Relaxed crystal structures

LiAlSi2O6 (C222), relaxed in r2SCAN:
{"group": "C222", "cell": {"a": 5.244, "b": 9.073, "c": 5.468}, "sites": [["Li", "2a", 0, 0, 0], ["Al", "2b", 0.5, 0, 0], ["Si", "4k", 0.25, 0.25, 0.3315], ["O", "8l", 0.2794, 0.1047, 0.1634], ["O", "4h", 0, 0.2288, 0.5]]}

LiAlSi2O6 (P21212), relaxed in r2SCAN:
{"group": "P2_12_12", "cell": {"a": 5.179, "b": 9.081, "c": 5.421}, "sites": [["Li", "2a", 0, 0, 0.0042], ["Al", "2b", 0, 0.5, 0.9945], ["Si", "4c", 0.2221, 0.2505, 0.333], ["O", "4c", 0.0637, 0.7689, 0.4517], ["O", "4c", 0.2209, 0.6056, 0.8297], ["O", "4c", 0.2232, 0.3964, 0.1623]]}

LiAlSi2O6 (Ibam), relaxed in r2SCAN:
{"group": "Ibam", "cell": {"a": 5.165, "b": 10.813, "c": 9.109}, "sites": [["Li", "4b", 0.5, 0, 0.25], ["Al", "4a", 0, 0, 0.25], ["Si", "8j", 0.2556, 0.1669, 0], ["O", "16k", 0.2212, 0.0839, 0.1459], ["O", "8j", 0.5498, 0.2197, 0]]}

LiAlSi2O6 (Aea2), relaxed in r2SCAN:
{"group": "Aea2", "cell": {"a": 10.764, "b": 9.083, "c": 5.119}, "sites": [["Li", "4a", 0, 0, 0], ["Al", "4a", 0, 0, 0.501], ["Si", "8b", 0.1661, 0.2489, 0.2129], ["O", "8b", 0.0779, 0.1095, 0.2726], ["O", "8b", 0.0879, 0.4006, 0.23], ["O", "8b", 0.218, 0.2426, 0.9148]]}

LiGaSi2O6 (Ibam), relaxed in r2SCAN:
{"group": "Ibam", "cell": {"a": 5.265, "b": 10.847, "c": 9.247}, "sites": [["Li", "4b", 0.5, 0, 0.25], ["Ga", "4a", 0, 0, 0.25], ["Si", "8j", 0.2016, 0.1678, 0], ["O", "16k", 0.2348, 0.0852, 0.1445], ["O", "8j", 0.417, 0.2743, 0]]}

LiGaSi2O6 (Aea2), relaxed in r2SCAN:
{"group": "Aea2", "cell": {"a": 10.836, "b": 9.188, "c": 5.221}, "sites": [["Li", "4a", 0, 0, 0], ["Ga", "4a", 0, 0, 0.5014], ["Si", "8b", 0.1672, 0.2499, 0.2208], ["O", "8b", 0.079, 0.1102, 0.2608], ["O", "8b", 0.0899, 0.4002, 0.241], ["O", "8b", 0.2239, 0.2447, 0.933]]}

LiGaSi2O6 (Pma2), relaxed in r2SCAN:
{"group": "Pma2", "cell": {"a": 9.191, "b": 5.214, "c": 5.424}, "sites": [["Li", "2b", 0, 0.5, 0], ["Ga", "2a", 0, 0, -0.0021], ["Si", "2c", 0.25, 0.2165, 0.3334], ["Si", "2c", 0.25, 0.722, 0.6645], ["O", "4d", 0.1045, 0.2418, 0.1673], ["O", "4d", 0.1049, 0.7596, 0.8285], ["O", "2c", 0.25, 0.433, 0.5494], ["O", "2c", 0.25, 0.9278, 0.4425]]}
